Relaxed surfaces of Ge10Te8MoSe4Li (P3m1)

Miller indices refer to the conventional cell with roughly a = 8.2 Å, c = 10.5 Å. A slab's termination, or an adsorbate's site, needn't be the most stable one. Unless it was free, the lattice is the bulk crystal's, which may come from another functional.

A (0001) slab (10 Ge, 1 Li, 1 Mo, 4 Se and 8 Te atoms, net moment 3 μB), relaxed in r2SCAN+rVV10 with the first 8 atoms held:
24
Lattice="8.1767 0 0 -4.0884 7.0812 0 0 0 23.0144" pbc="T T F"
Te 0 4.721 10.983
Te 2.115 1.221 11.052
Te 6.062 1.221 11.052
Te 4.088 4.639 11.052
Ge 0 2.321 12.451
Ge -2.078 5.921 12.451
Ge 2.078 5.921 12.451
Mo 4.088 2.36 12.74
Te 0 2.361 7.191
Te 4.088 2.36 7.215
Te -2.043 5.901 7.191
Te 2.043 5.901 7.191
Ge 0 0 8.642
Ge -2.037 3.545 8.642
Ge 2.037 3.545 8.642
Ge 0 7.073 8.642
Li 0 4.721 14.091
Se 4.088 0.27 14.473
Se 2.278 3.406 14.473
Se 5.899 3.406 14.473
Se 0 0 14.642
Ge 2.124 1.226 15.837
Ge 6.053 1.226 15.837
Ge 4.088 4.629 15.837

A (11-20) slab (30 Ge, 3 Li, 3 Mo, 12 Se and 24 Te atoms, net moment 9 μB), relaxed in r2SCAN+rVV10 with the first 36 atoms held:
72
Lattice="10.5015 0 0 0 14.1625 0 0 0 26.9865" pbc="T T F"
Se 5.612 10.733 11.257
Te 9.041 1.202 11.412
Ge 0.088 3.534 11.438
Ge 3.7 8.242 11.415
Te 2.302 12.941 11.378
Ge 6.974 12.973 11.432
Ge 3.7 1.161 11.483
Te 2.302 5.86 11.52
Ge 6.974 5.891 11.466
Te 9.041 8.283 11.486
Ge 0.088 10.615 11.46
Se 5.612 3.652 11.642
Se 5.724 0 13.493
Ge 10.472 0 13.493
Te 2.302 2.442 13.493
Ge 6.974 2.38 13.493
Mo 3.99 4.721 13.493
Te 9.109 4.721 13.493
Se 5.612 6.859 13.493
Ge 0.088 7.094 13.493
Te 2.233 9.442 13.493
Li 6.39 9.442 13.493
Ge 3.7 11.841 13.493
Te 9.041 11.759 13.493
Se 5.612 3.652 15.345
Ge 3.7 1.161 15.504
Ge 0.088 3.534 15.549
Te 2.302 5.86 15.467
Ge 6.974 5.891 15.521
Te 9.041 8.283 15.5
Ge 0.088 10.615 15.526
Te 9.041 1.202 15.575
Ge 3.7 8.242 15.571
Te 2.302 12.941 15.608
Ge 6.974 12.973 15.554
Se 5.612 10.733 15.73
Te 8.95 1.298 7.382
Te 2.225 5.964 7.388
Ge 0.229 3.3 7.62
Ge 3.964 8.038 7.705
Se 5.563 10.784 7.659
Ge 7.091 12.784 7.733
Te 2.255 2.279 9.247
Te 9.155 11.744 9.235
Ge 10.418 0.041 9.275
Ge 3.612 4.663 9.314
Li 7.069 2.032 9.423
Te 9.219 4.759 9.366
Se 5.699 7.175 9.385
Ge 6.95 9.442 9.428
Te 2.386 9.577 9.374
Se 5.611 13.953 9.446
Ge 0.477 6.862 9.506
Mo 4.111 11.761 9.547
Mo 4.111 11.761 17.44
Ge 0.477 6.862 17.48
Se 5.611 13.953 17.541
Li 7.069 2.032 17.563
Te 9.219 4.759 17.621
Se 5.699 7.175 17.602
Ge 6.95 9.442 17.558
Te 2.386 9.577 17.612
Ge 10.418 0.041 17.712
Te 2.255 2.279 17.739
Ge 3.612 4.663 17.672
Te 9.155 11.744 17.752
Ge 3.964 8.038 19.281
Se 5.563 10.784 19.328
Ge 7.091 12.784 19.254
Ge 0.229 3.3 19.366
Te 8.95 1.298 19.604
Te 2.225 5.964 19.599

A (0001) slab (10 Ge, 1 Li, 1 Mo, 4 Se and 8 Te atoms, net moment 3 μB), relaxed in r2SCAN+rVV10 with the first 8 atoms held:
24
Lattice="8.1767 0 0 -4.0884 7.0812 0 0 0 22.9368" pbc="T T F"
Se 4.088 0.222 10.669
Se 2.237 3.429 10.669
Se 5.94 3.429 10.669
Se 0 0 10.782
Li 0 4.721 11.448
Ge 2.061 1.19 12.031
Ge 6.116 1.19 12.031
Ge 4.088 4.701 12.031
Te 0 4.721 7.234
Te 2.128 1.229 7.329
Te 6.048 1.229 7.329
Te 4.088 4.624 7.329
Ge 0 2.34 8.656
Ge -2.062 5.911 8.656
Ge 2.062 5.911 8.656
Mo 4.088 2.36 9
Te 0 2.409 14.214
Te -2.002 5.877 14.214
Te 2.002 5.877 14.214
Te 4.088 2.36 14.308
Ge 0 0 15.622
Ge -2.022 3.553 15.758
Ge 2.022 3.553 15.758
Ge 0 7.056 15.758

A (10-12) slab (30 Ge, 3 Li, 3 Mo, 12 Se and 24 Te atoms, net moment 9 μB), relaxed in r2SCAN+rVV10 with the first 28 atoms held:
72
Lattice="8.1767 0 0 0 17.6311 0 0 0 26.7868" pbc="T T F"
Ge 2.027 17.053 11.061
Ge 6.149 17.053 11.061
Te 2.115 8.607 11.508
Te 6.062 8.607 11.508
Te 4.088 1.628 11.999
Ge 0 10.324 11.976
Te 0 1.634 12.079
Mo 4.088 10.527 12.185
Ge 2.056 3.469 12.561
Ge 6.121 3.469 12.561
Li 0 13.853 12.707
Se 2.237 12.352 12.851
Se 5.94 12.352 12.851
Ge 4.088 14.185 13.188
Te 4.088 5.689 13.585
Te 0 5.665 13.69
Ge 2.01 7.527 14.049
Ge 6.166 7.527 14.049
Te 2.007 16.363 14.146
Te 6.17 16.363 14.146
Ge 4.088 0.549 14.58
Ge 0 0.609 14.682
Se 4.088 9.776 14.761
Se 0 9.665 14.984
Ge 2.061 11.365 15.279
Ge 6.116 11.365 15.279
Te 1.973 2.919 15.725
Te 6.203 2.919 15.725
Te 1.953 14.285 7.36
Te 6.223 14.285 7.36
Te 0 7.293 7.93
Te 4.088 7.284 7.989
Ge 4.088 15.846 7.995
Mo 0 16.102 8.168
Se 1.804 0.386 8.655
Se 6.372 0.386 8.655
Ge 2.061 8.969 8.652
Ge 6.116 8.969 8.652
Li 4.088 1.665 9.079
Ge 0 2.054 9.299
Te 0 11.374 9.389
Te 4.088 11.38 9.493
Te 2.095 4.398 9.927
Te 6.082 4.398 9.927
Ge 2.046 13.152 9.887
Ge 6.13 13.152 9.887
Ge 0 6.149 10.412
Ge 4.088 6.205 10.57
Se 0 15.466 10.588
Se 4.088 15.451 10.586
Te 0 13.553 15.991
Te 4.088 13.564 16.103
Ge 4.088 4.577 16.373
Mo 0 4.859 16.408
Li 4.088 7.767 16.379
Ge 2.014 15.394 16.698
Ge 6.163 15.394 16.698
Se 1.812 6.725 17.022
Se 6.365 6.725 17.022
Ge 0 8.686 17.35
Te 4.088 17.513 17.707
Te 0 17.527 17.755
Ge 2.064 1.669 18.183
Ge 6.112 1.669 18.183
Te 2.069 10.771 18.339
Te 6.108 10.771 18.339
Ge 0 12.565 18.631
Ge 4.088 12.558 18.699
Se 0 4.182 18.933
Se 4.088 4.269 19.039
Ge 2.008 5.797 19.408
Ge 6.169 5.797 19.408

A (10-11) slab (40 Ge, 4 Li, 4 Mo, 16 Se and 32 Te atoms, net moment 11.5 μB), relaxed in r2SCAN+rVV10 with the first 24 atoms held:
96
Lattice="4.0884 12.6659 0 -16.3534 0 0 0 0 26.3223" pbc="T T F"
Se -8.177 0.818 12.802
Se 0 0.818 12.802
Ge -14.326 2.489 12.762
Ge -10.204 2.489 12.762
Ge -6.149 2.489 12.762
Ge -2.027 2.489 12.762
Ge -10.232 6.804 12.829
Ge -6.121 6.804 12.829
Ge -2.056 6.804 12.829
Ge 2.056 6.804 12.829
Te -12.265 4.881 12.911
Te -4.088 4.881 12.911
Ge -10.187 11.126 12.88
Ge -6.166 11.126 12.88
Ge -2.01 11.126 12.88
Ge 2.01 11.126 12.88
Se -12.265 0.787 13.05
Se -4.088 0.787 13.05
Te -8.177 4.913 12.985
Te 0 4.913 12.985
Te -12.265 9.238 13.055
Te -4.088 9.238 13.055
Te -8.177 9.25 13.161
Te 0 9.25 13.161
Te -0.027 0.613 7.465
Mo 0.024 0.714 10.026
Li -4.068 3.946 10.113
Te -10.24 7.035 10.053
Te -6.101 7.013 10.077
Te -2.07 7.008 10.08
Te 2.061 7.035 10.052
Te -10.247 11.399 10.149
Te -6.063 11.461 10.149
Te -2.111 11.46 10.145
Se -14.518 2.674 10.212
Se -9.983 2.687 10.161
Se -6.36 2.689 10.168
Se -1.842 2.668 10.21
Li -12.273 3.973 10.213
Te 2.08 11.397 10.163
Mo -8.174 0.765 10.314
Ge -8.18 4.525 10.269
Ge -0.012 4.456 10.27
Ge -8.188 8.827 10.278
Ge 0.011 8.819 10.276
Ge -4.078 8.942 10.338
Ge -12.272 8.952 10.322
Ge -12.29 0.518 10.491
Ge -4.058 0.52 10.493
Li -0.003 0.105 15.519
Ge -4.091 4.549 15.776
Te -6.182 2.695 15.942
Te -14.338 2.714 15.992
Te -10.179 2.713 15.972
Te -2.013 2.699 15.97
Ge -12.266 4.602 15.991
Te -10.145 7.196 16.011
Te -6.204 7.179 15.978
Te -1.984 7.166 15.987
Te 1.972 7.193 16.013
Mo -8.147 9.204 16.087
Mo -0.029 9.191 16.078
Se -1.885 11.14 16.124
Se 1.851 11.128 16.142
Se -6.298 11.159 16.142
Li -8.171 0.099 16.186
Ge -8.184 4.678 16.236
Ge 0.004 4.667 16.241
Ge -12.27 8.991 16.204
Ge -4.085 8.98 16.213
Se -10.021 11.14 16.17
Ge -12.261 0.313 16.311
Ge -4.095 0.294 16.29
Ge 2.241 11.054 18.647
Ge -14.269 2.513 18.706
Ge -10.167 2.521 18.71
Ge -2.089 2.509 18.709
Ge -6.088 2.566 18.703
Ge -10.28 6.821 18.743
Ge -6.296 7.041 18.706
Ge -1.848 7.062 18.723
Se -7.958 9.069 18.667
Se -0.209 9.058 18.654
Ge -6.067 10.909 18.671
Ge -2.102 10.911 18.656
Ge -10.365 11.004 18.674
Ge 2.084 6.824 18.753
Se -12.256 9.288 18.774
Se -4.091 9.263 18.764
Te -0.033 0.58 18.86
Te -12.281 4.941 18.896
Te -4.093 0.631 19.02
Te -12.238 0.673 19.047
Te -8.097 0.728 18.975
Te -8.204 5.031 18.994
Te 0.022 5.019 19

A (10-11) slab (40 Ge, 4 Li, 4 Mo, 16 Se and 32 Te atoms, net moment 11.6 μB), relaxed in r2SCAN+rVV10 with the first 24 atoms held:
96
Lattice="4.0884 12.6659 0 -16.3534 0 0 0 0 26.3223" pbc="T T F"
Se -8.177 0.818 12.802
Se 0 0.818 12.802
Ge -14.326 2.489 12.762
Ge -10.204 2.489 12.762
Ge -6.149 2.489 12.762
Ge -2.027 2.489 12.762
Ge -10.232 6.804 12.829
Ge -6.121 6.804 12.829
Ge -2.056 6.804 12.829
Ge 2.056 6.804 12.829
Te -12.265 4.881 12.911
Te -4.088 4.881 12.911
Ge -10.187 11.126 12.88
Ge -6.166 11.126 12.88
Ge -2.01 11.126 12.88
Ge 2.01 11.126 12.88
Se -12.265 0.787 13.05
Se -4.088 0.787 13.05
Te -8.177 4.913 12.985
Te 0 4.913 12.985
Te -12.265 9.238 13.055
Te -4.088 9.238 13.055
Te -8.177 9.25 13.161
Te 0 9.25 13.161
Te -0.017 0.615 7.462
Mo 0.013 0.704 10.024
Li -4.068 3.929 10.101
Te -10.24 7.034 10.054
Te -6.1 7.009 10.079
Te -2.072 7.006 10.082
Te 2.061 7.03 10.055
Te -6.067 11.455 10.146
Te -2.109 11.453 10.144
Se -14.518 2.666 10.213
Se -9.985 2.686 10.162
Se -6.362 2.687 10.169
Se -1.838 2.664 10.215
Li -12.278 3.97 10.206
Te -10.248 11.394 10.153
Te 2.078 11.392 10.159
Mo -8.176 0.758 10.307
Ge -0.002 4.447 10.268
Ge -8.181 4.518 10.267
Ge -8.187 8.825 10.277
Ge 0.012 8.82 10.275
Ge -12.275 8.947 10.32
Ge -4.079 8.937 10.337
Ge -12.292 0.514 10.489
Ge -4.06 0.511 10.49
Li -0.007 0.096 15.417
Ge -4.083 4.547 15.756
Te -6.18 2.7 15.936
Te -14.346 2.71 15.995
Te -10.182 2.717 15.969
Te -2.003 2.689 15.974
Ge -12.273 4.602 15.981
Te -10.15 7.199 16.011
Te -6.204 7.182 15.981
Te -1.983 7.176 15.988
Te 1.972 7.197 16.016
Mo -8.152 9.207 16.081
Mo -0.026 9.199 16.078
Se -1.881 11.146 16.122
Se 1.858 11.139 16.144
Se -6.306 11.164 16.136
Li -8.173 0.107 16.156
Ge -8.185 4.676 16.221
Ge 0.002 4.664 16.235
Ge -12.269 8.992 16.193
Ge -4.088 8.982 16.204
Se -10.027 11.151 16.164
Ge -12.267 0.319 16.303
Ge -4.087 0.297 16.283
Ge -14.269 2.524 18.71
Ge -10.17 2.532 18.705
Ge -2.076 2.491 18.718
Ge -6.098 2.558 18.701
Ge -10.289 6.816 18.745
Ge -6.318 7.059 18.712
Ge -1.834 7.077 18.726
Se -7.965 9.077 18.664
Se -0.207 9.068 18.655
Ge -6.072 10.909 18.664
Ge -2.107 10.918 18.652
Ge -10.374 11.022 18.668
Ge 2.256 11.067 18.652
Ge 2.083 6.829 18.757
Se -12.249 9.298 18.774
Se -4.098 9.273 18.758
Te -0.032 0.587 18.939
Te -12.287 4.937 18.896
Te -4.095 0.634 19.019
Te -12.243 0.686 19.044
Te -8.1 0.726 18.962
Te -8.213 5.039 18.991
Te 0.022 5.028 18.998
